Relaxed structures from a DFT study of the aqueous cleavage of the B-O bond of B(OH)2-OSi(OH)3 (a cluster model of borosilicate glass) by water (helped by HF); 3 further explicit waters

They can include metastable forms and fragments. Learned potentials proposed many of the starting structures.

The reactants' complex (1 B, 1 F, 14 H, 10 O and 1 Si atoms, singlet), relaxed in B3LYP-D4 in a continuum of water:
27
pbc="F F F"
O -1.348 -0.967 -0.283
Si -1.097 -0.01 1.019
O -2.201 1.208 1.07
O -1.185 -0.899 2.369
O 0.345 0.723 0.919
B 1.366 1.184 0.129
O 2.611 0.642 0.373
O 1.21 2.13 -0.833
O 0.609 -2.886 -0.749
F 1.084 -2.088 3.059
O -1.427 2.784 -1.13
O 2.366 -2.028 1.069
O -1.641 0.406 -2.556
H -1.463 -0.507 -1.165
H -3.144 0.99 1.119
H -0.374 -1.375 2.675
H 3.311 0.984 -0.204
H 0.906 -2.786 -1.667
H -0.127 -2.238 -0.646
H 1.682 -2.057 2.162
H -1.588 1.331 -2.224
H -1.874 2.481 -0.312
H -0.867 0.302 -3.132
H 1.76 -2.366 0.346
H 2.548 -1.087 0.836
H -1.741 3.685 -1.301
H 0.279 2.444 -0.943

The products' complex (1 B, 1 F, 14 H, 10 O and 1 Si atoms, singlet), relaxed in B3LYP-D4 in a continuum of water:
27
pbc="F F F"
O -2.828 2.708 -0.536
Si -1.396 1.959 -0.309
O -0.183 3.053 -0.258
O -1.468 1.131 1.113
O -1.264 0.958 -1.592
B -1.31 -2.359 0.671
O -2.312 -1.471 0.927
O -1.694 -3.62 0.281
O 2.174 1.647 -0.16
F 1.257 0.078 -2.203
O 1.432 -2.179 -1.513
O 0.953 0.249 1.84
O 0.038 -2.083 0.773
H -3.225 3.195 0.201
H 0.737 2.695 -0.204
H -0.597 0.901 1.53
H -2.023 -0.537 1.054
H 1.359 -0.951 -1.898
H 2.054 1.089 -0.959
H 3.069 2.015 -0.212
H -0.374 0.63 -1.846
H -0.946 -4.222 0.155
H 2.357 -2.424 -1.344
H 1.36 0.258 2.72
H 1.567 0.729 1.232
H 0.3 -1.216 1.172
H 0.961 -2.234 -0.636

An intermediate (1 B, 1 F, 14 H, 10 O and 1 Si atoms, singlet), relaxed in B3LYP-D4 in a continuum of water:
27
pbc="F F F"
O -1.291 -1.619 -1.664
Si -1.279 -1.077 -0.101
O -0.134 -1.836 0.791
O -2.663 -1.48 0.671
O -1.072 0.507 -0.187
B -0.191 1.596 -0.531
O -0.736 2.518 -1.479
O 0.243 2.277 0.682
O -0.079 -0.803 3.392
F 2.191 -0.714 0.37
O 1.132 0.989 -1.189
O 0.461 -0.307 -3.363
O 1.612 0.781 2.231
H -1.401 -2.57 -1.823
H 0.802 -1.54 0.624
H -3.509 -1.204 0.289
H -1.178 2.062 -2.209
H 0.698 3.109 0.487
H -0.186 -1.368 2.594
H 0.29 -1.382 4.077
H 1.961 0.129 1.499
H 0.945 0.551 -2.081
H 1.613 0.31 -0.612
H -0.001 0.237 -4.02
H -0.241 -0.834 -2.917
H 1.044 1.448 1.685
H 0.966 0.22 2.786
